Relaxed surfaces of CaNd5Mg3 (P63/mcm)

Miller indices refer to the conventional cell with roughly a = 9.8 Å, c = 7.0 Å. A slab's termination, or an adsorbate's site, needn't be the most stable one. Unless it was free, the lattice is the bulk crystal's, which may come from another functional.

A (10-10) slab (4 Ca, 12 Mg and 20 Nd atoms), relaxed in r2SCAN with the first 12 atoms held:
36
Lattice="7.1419 0 0 0 9.6998 0 0 0 29.5255" pbc="T T F"
Nd 1.785 1.597 13.365
Mg 5.356 1.622 13.365
Ca 0 4.85 13.365
Ca 3.571 4.85 13.365
Mg 1.785 8.077 13.365
Nd 5.356 8.102 13.365
Nd 0 0 16.165
Nd 3.571 0 16.165
Mg 1.785 3.236 16.16
Nd 5.356 3.224 16.182
Nd 1.785 6.476 16.182
Mg 5.356 6.464 16.16
Nd 1.785 1.644 7.721
Nd 5.356 8.056 7.721
Mg 5.356 1.728 7.868
Mg 1.785 7.972 7.868
Nd 0 4.85 8.005
Nd 3.571 4.85 8.005
Nd 0 0 10.436
Nd 3.571 0 10.436
Mg 1.785 3.219 10.531
Mg 5.356 6.481 10.531
Nd 5.356 3.272 10.649
Nd 1.785 6.428 10.649
Nd 1.785 1.586 18.869
Nd 5.356 8.113 18.869
Mg 5.356 1.624 18.966
Nd 0 4.85 19.043
Nd 3.571 4.85 19.043
Mg 1.785 8.076 18.966
Ca 0 0 21.62
Ca 3.571 0 21.62
Mg 1.785 3.141 21.617
Mg 5.356 6.558 21.617
Nd 5.356 3.281 21.702
Nd 1.785 6.419 21.702

A (10-10) slab (4 Ca, 12 Mg and 20 Nd atoms), relaxed in r2SCAN with the first 12 atoms held:
36
Lattice="7.1419 0 0 0 9.6998 0 0 0 29.5537" pbc="T T F"
Nd 0 0 13.377
Nd 3.571 0 13.377
Mg 1.785 3.236 13.372
Nd 5.356 3.224 13.393
Nd 1.785 6.476 13.393
Mg 5.356 6.464 13.372
Nd 1.785 1.626 16.16
Mg 5.356 1.614 16.182
Nd 0 4.85 16.177
Nd 3.571 4.85 16.177
Mg 1.785 8.086 16.182
Nd 5.356 8.074 16.16
Nd 5.356 3.237 7.717
Nd 1.785 6.463 7.717
Mg 1.785 3.089 7.838
Mg 5.356 6.611 7.838
Nd 0 0 7.971
Nd 3.571 0 7.971
Mg 5.356 1.623 10.541
Ca 0 4.85 10.539
Ca 3.571 4.85 10.539
Mg 1.785 8.077 10.541
Nd 1.785 1.57 10.641
Nd 5.356 8.13 10.641
Nd 5.356 3.28 18.912
Nd 1.785 6.42 18.912
Ca 0 0 19.015
Ca 3.571 0 19.015
Mg 1.785 3.227 19.013
Mg 5.356 6.473 19.013
Nd 0 4.85 21.583
Nd 3.571 4.85 21.583
Mg 5.356 1.761 21.716
Mg 1.785 7.939 21.716
Nd 1.785 1.613 21.837
Nd 5.356 8.087 21.837

A (11-22) slab (8 Ca, 24 Mg and 40 Nd atoms), relaxed in r2SCAN with the first 36 atoms held:
72
Lattice="12.0454 0 0 0 16.8006 0 0 0 25.128" pbc="T T F"
Nd 10.029 0 10.636
Mg 3.994 2.795 10.645
Mg 3.994 14.006 10.645
Nd 10.006 5.584 10.653
Mg 3.987 8.4 10.65
Nd 10.006 11.217 10.653
Ca 6.352 0 11.126
Nd 0.329 2.8 11.126
Nd 6.352 5.6 11.126
Ca 0.329 8.4 11.126
Nd 6.352 11.2 11.126
Nd 0.329 14 11.126
Nd 2.674 0 11.617
Mg 8.71 2.795 11.607
Nd 2.697 5.584 11.6
Mg 8.717 8.4 11.602
Nd 2.697 11.217 11.6
Mg 8.71 14.006 11.607
Mg 0.081 0 13.526
Nd 6.101 2.817 13.528
Mg 0.088 5.605 13.521
Nd 6.124 8.4 13.511
Mg 0.088 11.195 13.521
Nd 6.101 13.984 13.528
Ca 8.469 0 14.002
Nd 2.446 2.8 14.002
Nd 8.469 5.6 14.002
Ca 2.446 8.4 14.002
Nd 8.469 11.2 14.002
Nd 2.446 14 14.002
Mg 4.811 0 14.478
Nd 10.837 2.817 14.475
Mg 4.804 5.605 14.483
Nd 10.814 8.4 14.492
Mg 4.804 11.195 14.483
Nd 10.837 13.984 14.475
Nd 2.297 8.4 7.893
Mg 8.067 0 7.96
Nd 2.023 2.872 8.023
Mg 8.089 5.652 8.021
Mg 8.089 11.148 8.021
Nd 2.023 13.929 8.023
Ca 10.245 8.4 8.124
Ca 4.207 0 8.177
Nd 10.118 2.785 8.395
Nd 10.118 14.016 8.395
Nd 3.958 5.544 8.465
Nd 3.958 11.256 8.465
Mg 0.589 0 8.75
Nd 6.602 2.852 8.841
Mg 0.598 5.684 8.779
Mg 0.598 11.117 8.779
Nd 6.602 13.948 8.841
Nd 6.464 8.4 8.879
Nd 2.334 0 16.249
Mg 8.2 2.717 16.349
Nd 2.196 5.548 16.287
Nd 2.196 11.252 16.287
Mg 8.2 14.084 16.349
Mg 8.209 8.4 16.378
Nd 4.84 2.856 16.663
Nd 10.726 5.615 16.732
Nd 10.726 11.185 16.732
Nd 4.84 13.945 16.663
Ca 10.599 0 17.004
Ca 4.591 8.4 16.951
Mg 0.709 2.748 17.107
Nd 6.775 5.528 17.105
Nd 6.775 11.272 17.105
Mg 0.709 14.053 17.107
Nd 6.501 0 17.235
Mg 0.731 8.4 17.168

A (11-21) slab (6 Ca, 18 Mg and 30 Nd atoms), relaxed in r2SCAN with the first 18 atoms held:
54
Lattice="12.0454 0 0 0.329 12.0409 0 0 0 26.2321" pbc="T T F"
Nd 3.984 3.876 11.796
Nd 12.147 7.889 11.772
Nd 8.218 11.927 11.772
Nd 4.234 0.213 12.115
Nd 0.329 4.227 12.115
Ca 8.469 8.241 12.115
Nd 0.58 0.564 12.433
Nd 8.72 4.555 12.457
Nd 4.791 8.592 12.457
Mg 10.016 1.925 13.789
Mg 6.111 5.946 13.781
Mg 2.198 9.96 13.789
Nd 6.352 2.274 14.121
Nd 2.446 6.287 14.121
Ca 10.586 10.301 14.121
Mg 2.687 2.615 14.46
Mg 10.827 6.635 14.453
Mg 6.929 10.642 14.453
Nd 0.135 0.131 8.039
Ca 4.142 4.03 8.104
Nd 8.03 0.008 8.245
Nd 8.372 4.095 8.171
Nd 0.228 8.027 8.245
Nd 4.323 8.257 8.171
Nd 8.492 8.263 8.359
Nd 4.26 0.164 8.455
Nd 0.28 4.254 8.455
Mg 2.042 1.987 9.931
Mg 10.153 6.049 10.013
Mg 6.324 9.984 10.013
Mg 6.449 2.367 10.237
Ca 6.27 6.101 10.239
Mg 2.542 6.382 10.237
Mg 10.687 10.399 10.202
Nd 10.163 1.919 10.295
Nd 2.196 10.106 10.295
Nd 12.082 3.98 15.807
Nd 8.197 7.976 15.765
Nd 4.309 11.969 15.807
Nd 8.436 4.347 16.084
Nd 4.576 8.314 16.084
Ca 0.313 0.305 16.229
Nd 4.756 4.628 16.314
Nd 8.599 0.632 16.372
Nd 0.867 8.578 16.372
Mg 5.932 1.88 17.727
Mg 2.041 5.878 17.727
Mg 10.158 9.884 17.689
Nd 10.616 6.457 17.917
Nd 6.745 10.436 17.917
Ca 2.472 2.406 18.259
Mg 10.571 2.782 18.32
Mg 6.864 6.679 18.285
Mg 3.07 10.491 18.32

A (30-34) slab (14 Ca, 42 Mg and 70 Nd atoms), relaxed in r2SCAN with the first 54 atoms held:
126
Lattice="9.6998 0 0 0 39.8509 0 0 0 24.5706" pbc="T T F"
Nd 3.224 0.092 10.771
Mg 6.464 0.074 10.783
Nd 4.85 3.399 10.78
Mg 3.227 6.72 10.78
Nd 6.447 6.72 10.78
Nd 4.85 10.041 10.78
Nd 3.224 13.347 10.789
Mg 6.464 13.366 10.777
Ca 4.85 16.682 10.78
Mg 3.236 19.999 10.783
Nd 6.476 20.017 10.771
Nd 4.85 23.324 10.78
Nd 3.252 26.645 10.78
Mg 6.472 26.645 10.78
Nd 4.85 29.966 10.78
Mg 3.236 33.291 10.777
Nd 6.476 33.273 10.789
Ca 4.85 36.608 10.78
Nd 0 1.038 12.285
Nd 1.626 4.345 12.294
Mg 8.086 4.363 12.283
Ca 0 7.68 12.285
Mg 1.614 10.996 12.288
Nd 8.074 11.014 12.276
Nd 0 14.321 12.285
Nd 1.597 17.642 12.285
Mg 8.077 17.642 12.285
Nd 0 20.963 12.285
Mg 1.614 24.288 12.283
Nd 8.074 24.27 12.294
Ca 0 27.605 12.285
Nd 1.626 30.94 12.276
Mg 8.086 30.922 12.288
Nd 0 34.247 12.285
Mg 1.622 37.568 12.285
Nd 8.102 37.568 12.285
Mg 3.236 1.993 13.793
Nd 6.476 2.012 13.782
Nd 4.85 5.319 13.791
Nd 3.252 8.64 13.791
Mg 6.472 8.64 13.791
Nd 4.85 11.96 13.791
Mg 3.236 15.286 13.788
Nd 6.476 15.267 13.8
Ca 4.85 18.602 13.791
Nd 3.224 21.937 13.782
Mg 6.464 21.919 13.793
Nd 4.85 25.244 13.791
Mg 3.227 28.565 13.791
Nd 6.447 28.565 13.791
Nd 4.85 31.886 13.791
Nd 3.224 35.193 13.8
Mg 6.464 35.211 13.788
Ca 4.85 38.528 13.791
Ca 4.527 14.836 7.633
Ca 5.172 34.761 7.633
Nd 4.713 1.429 7.918
Mg 6.2 18.157 7.939
Nd 2.899 18.555 7.923
Nd 4.987 21.354 7.918
Mg 3.5 38.082 7.939
Nd 6.8 38.481 7.923
Mg 6.307 4.774 8.022
Nd 3.111 5.128 7.963
Nd 5.017 7.968 7.987
Mg 3.482 11.483 8.02
Nd 6.766 11.843 7.972
Mg 3.393 24.699 8.022
Nd 6.589 25.054 7.963
Nd 4.682 27.893 7.987
Mg 6.218 31.409 8.02
Nd 2.934 31.769 7.972
Nd 8.073 2.182 9.222
Ca 9.501 5.631 9.205
Nd 8.115 15.558 9.162
Nd 1.627 22.107 9.222
Ca 0.199 25.556 9.205
Nd 1.584 35.484 9.162
Mg 1.688 2.506 9.344
Nd 1.675 8.989 9.259
Nd 9.452 18.784 9.305
Mg 8.012 22.432 9.344
Nd 8.025 28.915 9.259
Nd 0.248 38.709 9.305
Mg 8.034 9.162 9.377
Nd 0.133 12.168 9.381
Mg 1.66 15.861 9.402
Mg 1.666 29.088 9.377
Nd 9.567 32.093 9.381
Mg 8.039 35.787 9.402
Nd 9.567 3.191 15.19
Mg 1.666 6.197 15.193
Mg 8.012 12.853 15.227
Mg 1.66 19.423 15.169
Nd 0.133 23.117 15.19
Mg 8.034 26.123 15.193
Mg 1.688 32.778 15.227
Mg 8.039 39.349 15.169
Nd 8.025 6.37 15.311
Nd 1.627 13.177 15.348
Nd 9.452 16.501 15.266
Nd 1.675 26.295 15.311
Nd 8.073 33.103 15.348
Nd 0.248 36.426 15.266
Ca 0.199 9.728 15.366
Nd 8.115 19.726 15.408
Ca 9.501 29.654 15.366
Nd 1.584 39.652 15.408
Mg 3.393 10.585 16.548
Mg 6.307 30.511 16.548
Nd 2.934 3.516 16.599
Mg 6.218 3.876 16.551
Nd 4.682 7.391 16.583
Nd 6.589 10.231 16.607
Nd 2.899 16.729 16.648
Mg 6.2 17.128 16.631
Nd 6.766 23.441 16.599
Mg 3.482 23.801 16.551
Nd 5.017 27.317 16.583
Nd 3.111 30.156 16.607
Nd 6.8 36.655 16.648
Mg 3.5 37.053 16.631
Nd 4.987 13.93 16.653
Nd 4.713 33.856 16.653
Ca 5.172 0.523 16.937
Ca 4.527 20.449 16.937

A (10-10) slab (2 Ca, 6 Mg and 10 Nd atoms), relaxed in RPBE with the first 6 atoms held:
18
Lattice="7.1991 0 0 0 9.8484 0 0 0 21.2084" pbc="T T F"
Mg 5.399 1.64 10.601
Nd 1.8 1.653 10.623
Nd 0 4.924 10.603
Nd 3.6 4.924 10.603
Mg 1.8 8.208 10.601
Nd 5.399 8.195 10.623
Mg 1.8 3.139 7.83
Nd 5.399 3.405 7.846
Nd 1.8 6.443 7.846
Mg 5.399 6.709 7.83
Ca 0 0 7.893
Ca 3.6 0 7.893
Nd 0 0 13.221
Nd 3.6 0 13.221
Mg 1.8 3.147 13.424
Nd 5.399 3.3 13.403
Nd 1.8 6.548 13.403
Mg 5.399 6.701 13.424

A (10-10) slab with H added as an adsorbate (2 Ca, 1 H, 6 Mg and 10 Nd atoms), relaxed in RPBE with the first 12 atoms held:
19
Lattice="7.1991 0 0 0 9.8484 0 0 0 21.2084" pbc="T T F"
Mg 1.8 3.147 6.535
Mg 5.399 6.701 6.535
Nd 5.399 3.3 6.555
Nd 1.8 6.548 6.555
Nd 0 0 6.737
Nd 3.6 0 6.737
Nd 1.8 1.653 9.335
Nd 5.399 8.195 9.335
Mg 5.399 1.64 9.358
Nd 0 4.924 9.355
Nd 3.6 4.924 9.355
Mg 1.8 8.208 9.358
Mg 1.804 3.163 12.106
Nd 1.787 6.465 12.1
Mg 5.387 6.652 12.097
Ca 3.662 0.036 12.167
Ca 7.138 0.033 12.168
Nd 5.406 3.267 12.184
H 5.401 1.199 13.199

A (10-10) slab with H added as an adsorbate (2 Ca, 1 H, 6 Mg and 10 Nd atoms), relaxed in RPBE with the first 12 atoms held:
19
Lattice="7.1991 0 0 0 9.8484 0 0 0 21.2084" pbc="T T F"
Ca 0 0 6.643
Ca 3.6 0 6.643
Mg 1.8 3.139 6.58
Nd 5.399 3.405 6.596
Nd 1.8 6.443 6.596
Mg 5.399 6.709 6.58
Mg 5.399 1.64 9.351
Nd 1.8 1.653 9.373
Nd 0 4.924 9.353
Nd 3.6 4.924 9.353
Mg 1.8 8.208 9.351
Nd 5.399 8.195 9.373
Nd 0.03 9.837 12.029
Nd 3.57 9.837 12.029
Nd 5.399 3.316 12.145
Mg 1.8 3.15 12.172
Nd 1.8 6.6 12.212
Mg 5.399 6.71 12.186
H 1.8 8.691 13.201

A (10-10) slab with H added as an adsorbate (2 Ca, 1 H, 6 Mg and 10 Nd atoms), relaxed in RPBE with the first 12 atoms held:
19
Lattice="7.1991 0 0 0 9.8484 0 0 0 21.2084" pbc="T T F"
Mg 1.8 3.147 6.535
Mg 5.399 6.701 6.535
Nd 5.399 3.3 6.555
Nd 1.8 6.548 6.555
Nd 0 0 6.737
Nd 3.6 0 6.737
Nd 1.8 1.653 9.335
Nd 5.399 8.195 9.335
Mg 5.399 1.64 9.358
Nd 0 4.924 9.355
Nd 3.6 4.924 9.355
Mg 1.8 8.208 9.358
Mg 5.666 6.578 12.126
Ca 3.558 9.755 12.058
Ca 7.155 9.795 12.089
Mg 1.259 3.148 12.231
Nd 4.605 3.417 12.235
Nd 2.119 6.267 12.194
H 2.677 4.268 13.263

A (10-10) slab with OH added as an adsorbate (2 Ca, 1 H, 6 Mg, 10 Nd and 1 O atoms), relaxed in RPBE with the first 12 atoms held:
20
Lattice="7.1991 0 0 0 9.8484 0 0 0 21.2084" pbc="T T F"
Mg 1.8 3.147 6.535
Mg 5.399 6.701 6.535
Nd 5.399 3.3 6.555
Nd 1.8 6.548 6.555
Nd 0 0 6.737
Nd 3.6 0 6.737
Nd 1.8 1.653 9.335
Nd 5.399 8.195 9.335
Mg 5.399 1.64 9.358
Nd 0 4.924 9.355
Nd 3.6 4.924 9.355
Mg 1.8 8.208 9.358
Mg 1.8 3.183 12.088
Nd 1.8 6.461 12.109
Mg 5.399 6.663 12.109
Ca 3.658 0.023 12.182
Ca 7.14 0.023 12.182
Nd 5.399 3.284 12.211
O 5.399 1.142 13.398
H 5.399 1.112 14.37

A (10-10) slab (2 Ca, 6 Mg and 10 Nd atoms), relaxed in RPBE with the first 12 atoms held:
18
Lattice="7.1991 0 0 0 9.8484 0 0 0 21.2084" pbc="T T F"
Mg 1.8 3.147 6.535
Mg 5.399 6.701 6.535
Nd 5.399 3.3 6.555
Nd 1.8 6.548 6.555
Nd 0 0 6.737
Nd 3.6 0 6.737
Nd 1.8 1.653 9.335
Nd 5.399 8.195 9.335
Mg 5.399 1.64 9.358
Nd 0 4.924 9.355
Nd 3.6 4.924 9.355
Mg 1.8 8.208 9.358
Ca 0 0 12.085
Ca 3.6 0 12.085
Mg 1.8 3.137 12.13
Nd 5.399 3.391 12.107
Nd 1.8 6.457 12.107
Mg 5.399 6.71 12.13
